Relaxed structures: R-3m PtCoO2(01-12) on Pnma PbBi2S4(001)

6 cells of PtCoO2(01-12) on 2 of PbBi2S4(001), with [2-1-10] along [010]; the film is strained by −3.4% and −4.6% in the plane and +3.8% along its normal. The learned potential PET-MAD placed the film on the substrate, for up to three pairs of terminations. DFT then relaxed up to 6 Å on each side of the interface, with the rest of the substrate held and the rest of the film rigid, and the same atoms of each slab alone.

The interface (32 Bi, 30 Co, 60 O, 16 Pb, 30 Pt and 64 S atoms), relaxed in r2SCAN+rVV10:
232
Lattice="8.1635 0 0 0 11.7526 0 0 0 53.76" pbc="T T F"
S 1.02 11.451 6.742
S 5.102 11.451 6.742
S 3.063 3.12 6.994
S 7.144 3.12 6.994
Pb 1.024 8.902 7.947
Pb 5.105 8.902 7.947
Bi 3.062 0.795 8.142
Bi 7.144 0.795 8.142
Bi 1.026 4.331 8.503
Bi 5.108 4.331 8.503
S 3.059 6.433 8.455
S 7.141 6.433 8.455
S 3.061 9.724 9.702
S 7.143 9.724 9.702
S 1.018 1.959 10.074
S 5.1 1.959 10.074
Bi 3.064 6.978 11.114
Bi 7.146 6.978 11.114
S 1.022 5.214 11.218
S 5.104 5.214 11.218
Bi 1.02 10.943 11.533
Bi 5.102 10.943 11.533
Pb 3.061 2.912 12.08
Pb 7.143 2.912 12.08
S 1.02 8.674 12.773
S 5.102 8.674 12.773
S 3.061 0.205 12.965
S 7.143 0.205 12.965
S 3.061 6.081 14.032
S 7.143 6.081 14.032
S 1.02 2.798 14.223
S 5.102 2.798 14.223
Pb 3.061 8.789 14.916
Pb 7.143 8.789 14.916
Bi 1.02 5.085 15.55
Bi 5.102 5.085 15.55
Bi 3.061 1.201 15.714
Bi 7.143 1.201 15.714
S 1.02 11.126 15.802
S 5.102 11.126 15.802
S 1.02 7.811 16.951
S 5.102 7.811 16.951
S 3.061 3.942 17.309
S 7.143 3.942 17.309
S 3.061 0.627 18.457
S 7.143 0.627 18.457
Bi 1.02 10.552 18.546
Bi 5.102 10.552 18.546
Bi 3.061 6.668 18.71
Bi 7.143 6.668 18.71
Pb 1.02 2.964 19.343
Pb 5.102 2.964 19.343
S 3.061 8.954 20.036
S 7.143 8.954 20.036
S 1.02 5.671 20.228
S 5.102 5.671 20.228
S 1.02 11.547 21.295
S 5.102 11.547 21.295
S 3.061 3.078 21.486
S 7.143 3.078 21.486
Pb 1.02 8.84 22.18
Pb 5.102 8.84 22.18
Bi 3.061 0.791 22.813
Bi 7.143 0.791 22.813
Bi 1.02 4.675 22.977
Bi 5.102 4.675 22.977
S 3.061 6.503 23.065
S 7.143 6.503 23.065
S 3.061 9.818 24.214
S 7.143 9.818 24.214
S 1.02 1.934 24.572
S 5.102 1.934 24.572
S 1.02 5.25 25.72
S 5.102 5.25 25.72
Bi 3.061 7.077 25.809
Bi 7.143 7.077 25.809
Bi 1.02 10.961 25.973
Bi 5.102 10.961 25.973
Pb 3.061 2.912 26.606
Pb 7.143 2.912 26.606
S 1.02 8.674 27.299
S 5.102 8.674 27.299
S 3.061 0.205 27.491
S 7.143 0.205 27.491
S 3.061 6.081 28.558
S 7.143 6.081 28.558
S 1.02 2.798 28.749
S 5.102 2.798 28.749
Pb 3.061 8.789 29.442
Pb 7.143 8.789 29.442
Bi 1.04 5.069 30.111
Bi 5.074 5.066 30.108
Bi 7.129 1.104 30.183
Bi 3.047 1.327 30.234
S 0.976 11.088 30.211
S 5.125 11.089 30.226
S 0.934 7.789 31.621
S 5.239 7.806 31.64
S 3.067 3.801 31.673
S 7.158 4.246 31.998
S 3.013 0.468 32.87
S 7.099 0.737 32.886
Bi 0.953 10.333 32.852
Bi 5.141 10.335 32.873
Bi 7.171 6.414 33.505
Bi 3.08 6.842 33.488
Pb 1.041 2.414 33.936
Pb 4.949 2.41 33.993
S 1.302 5.122 34.492
S 4.89 5.128 34.489
S 3.037 9.38 34.47
S 7.144 9.809 34.971
O 0.389 0.929 35.989
O 3.094 0.935 36.022
O 5.792 0.933 36
O 3.093 6.881 35.97
O 0.314 6.937 36.116
O 5.872 6.938 36.116
Co 1.689 5.798 36.576
Co 4.497 5.798 36.576
Co 7.171 11.608 36.627
Pt 0.358 2.785 36.733
Pt 3.093 2.793 36.679
Pt 5.827 2.786 36.742
Co 1.74 11.69 36.712
Co 4.444 11.691 36.718
Co 7.175 5.845 36.757
Pt 0.383 8.736 36.827
Pt 3.09 8.706 36.768
Pt 5.801 8.738 36.828
O 3.093 4.694 37.231
O 0.369 4.685 37.324
O 5.817 4.687 37.325
O 0.384 10.605 37.38
O 3.091 10.579 37.379
O 5.799 10.606 37.386
O 1.734 0.48 38.535
O 4.449 0.48 38.539
O 7.175 0.493 38.493
O 1.739 6.345 38.465
O 4.446 6.345 38.463
O 7.175 6.349 38.569
Co 0.383 5.261 39.13
Co 3.093 5.262 39.083
Co 5.803 5.262 39.13
Pt 1.735 8.185 39.133
Pt 4.449 8.186 39.126
Co 0.368 11.155 39.149
Pt 1.734 2.325 39.157
Pt 4.449 2.326 39.161
Pt 7.176 2.322 39.168
Pt 7.174 8.188 39.24
Co 3.091 11.14 39.156
Co 5.817 11.156 39.151
O 1.741 4.179 39.765
O 4.445 4.18 39.765
O 7.174 4.18 39.78
O 1.727 10.047 39.774
O 4.457 10.047 39.773
O 7.174 10.059 39.792
O 3.092 5.828 40.938
O 0.375 5.827 40.955
O 5.81 5.827 40.955
O 0.371 11.706 40.966
O 3.092 11.704 40.965
O 5.814 11.706 40.967
Pt 0.371 1.801 41.584
Pt 3.093 1.801 41.584
Pt 5.814 1.801 41.584
Co 1.732 4.739 41.584
Co 4.453 4.739 41.584
Co 7.174 4.739 41.584
Pt 0.371 7.678 41.584
Pt 3.093 7.678 41.584
Pt 5.814 7.678 41.584
Co 1.732 10.615 41.584
Co 4.453 10.615 41.584
Co 7.174 10.615 41.584
O 0.372 3.648 42.201
O 3.093 3.648 42.201
O 5.814 3.648 42.201
O 0.372 9.525 42.201
O 3.093 9.525 42.201
O 5.814 9.525 42.201
O 1.732 5.303 43.376
O 4.453 5.303 43.376
O 7.174 5.303 43.376
O 1.732 11.18 43.376
O 4.453 11.18 43.376
O 7.174 11.18 43.376
Pt 1.73 1.285 43.97
Pt 4.452 1.285 43.97
Pt 7.173 1.285 43.97
Co 0.371 4.225 44.017
Co 3.092 4.225 44.017
Co 5.813 4.225 44.017
Pt 1.73 7.161 43.97
Pt 4.452 7.161 43.97
Pt 7.173 7.161 43.97
Co 0.371 10.101 44.017
Co 3.092 10.101 44.017
Co 5.813 10.101 44.017
O 1.732 3.136 44.63
O 4.453 3.136 44.63
O 7.175 3.136 44.63
O 1.732 9.012 44.63
O 4.453 9.012 44.63
O 7.175 9.012 44.63
O 0.371 4.792 45.821
O 3.092 4.792 45.821
O 5.813 4.792 45.821
O 0.371 10.668 45.821
O 3.092 10.668 45.821
O 5.813 10.668 45.821
Pt 0.369 0.801 46.371
Pt 3.09 0.801 46.371
Pt 5.811 0.801 46.371
Co 1.731 3.638 46.429
Co 4.453 3.638 46.429
Co 7.174 3.638 46.429
Pt 0.369 6.678 46.371
Pt 3.09 6.678 46.371
Pt 5.811 6.678 46.371
Co 1.731 9.515 46.429
Co 4.453 9.515 46.429
Co 7.174 9.515 46.429
O 0.371 2.614 47.068
O 3.092 2.614 47.068
O 5.813 2.614 47.068
O 0.371 8.49 47.068
O 3.092 8.49 47.068
O 5.813 8.49 47.068

The strained slab of R-3m PtCoO2(01-12) alone (30 Co, 60 O and 30 Pt atoms), relaxed in r2SCAN+rVV10:
120
Lattice="8.1635 0 0 0 11.7526 0 0 0 24" pbc="T T F"
O 0.372 1.051 6.489
O 3.093 1.051 6.489
O 5.814 1.052 6.489
O 0.372 6.928 6.489
O 3.093 6.928 6.489
O 5.814 6.928 6.489
Co 1.732 0.033 7.126
Co 4.454 0.033 7.126
Co 7.175 0.033 7.126
Co 1.732 5.91 7.126
Co 4.453 5.91 7.126
Co 7.175 5.91 7.126
Pt 0.372 2.875 7.177
Pt 3.093 2.875 7.177
Pt 5.814 2.875 7.177
Pt 0.372 8.751 7.177
Pt 3.093 8.751 7.177
Pt 5.814 8.751 7.177
O 0.372 4.763 7.744
O 3.093 4.763 7.744
O 5.814 4.763 7.744
O 0.372 10.639 7.744
O 3.093 10.64 7.744
O 5.814 10.64 7.744
O 1.732 0.519 8.943
O 4.453 0.519 8.943
O 7.175 0.519 8.943
O 1.732 6.395 8.943
O 4.453 6.395 8.943
O 7.175 6.395 8.943
Pt 1.732 2.364 9.577
Pt 4.453 2.364 9.577
Pt 7.174 2.364 9.577
Co 0.372 5.305 9.55
Co 3.093 5.305 9.55
Co 5.814 5.305 9.55
Pt 1.732 8.24 9.577
Pt 4.453 8.24 9.577
Pt 7.174 8.24 9.577
Co 0.372 11.181 9.55
Co 3.093 11.181 9.55
Co 5.814 11.181 9.55
O 1.732 4.216 10.189
O 4.453 4.216 10.189
O 7.175 4.216 10.189
O 1.732 10.093 10.189
O 4.454 10.093 10.189
O 7.175 10.093 10.189
O 0.372 5.865 11.378
O 3.093 5.865 11.378
O 5.814 5.865 11.378
O 0.372 11.742 11.378
O 3.093 11.742 11.378
O 5.814 11.742 11.378
Pt 0.372 1.839 12
Pt 3.093 1.839 12
Pt 5.814 1.839 12
Co 1.732 4.776 12.001
Co 4.453 4.776 12.001
Co 7.175 4.776 12.001
Pt 0.372 7.715 12
Pt 3.093 7.715 12
Pt 5.814 7.715 12
Co 1.732 10.653 12.001
Co 4.453 10.653 12.001
Co 7.175 10.653 12.001
O 0.372 3.686 12.617
O 3.093 3.686 12.617
O 5.814 3.686 12.617
O 0.372 9.562 12.617
O 3.093 9.562 12.617
O 5.814 9.562 12.617
O 1.733 5.341 13.793
O 4.454 5.341 13.793
O 7.175 5.341 13.793
O 1.733 11.217 13.793
O 4.454 11.217 13.793
O 7.175 11.217 13.793
Pt 1.731 1.322 14.386
Pt 4.452 1.322 14.386
Pt 7.173 1.322 14.386
Co 0.371 4.263 14.433
Co 3.092 4.263 14.433
Co 5.814 4.263 14.433
Pt 1.731 7.198 14.386
Pt 4.452 7.198 14.386
Pt 7.173 7.198 14.386
Co 0.371 10.139 14.433
Co 3.092 10.139 14.433
Co 5.814 10.139 14.433
O 1.733 3.173 15.046
O 4.454 3.173 15.046
O 7.175 3.173 15.046
O 1.733 9.05 15.046
O 4.454 9.05 15.046
O 7.175 9.05 15.046
O 0.371 4.829 16.238
O 3.092 4.829 16.238
O 5.814 4.829 16.238
O 0.371 10.706 16.238
O 3.092 10.706 16.238
O 5.814 10.706 16.238
Pt 0.369 0.839 16.787
Pt 3.09 0.839 16.787
Pt 5.811 0.839 16.787
Co 1.732 3.676 16.846
Co 4.453 3.676 16.846
Co 7.174 3.676 16.846
Pt 0.369 6.715 16.787
Pt 3.09 6.715 16.787
Pt 5.811 6.715 16.787
Co 1.732 9.552 16.846
Co 4.453 9.552 16.846
Co 7.174 9.552 16.846
O 0.371 2.651 17.485
O 3.092 2.651 17.485
O 5.814 2.651 17.485
O 0.371 8.527 17.485
O 3.092 8.527 17.485
O 5.814 8.527 17.485
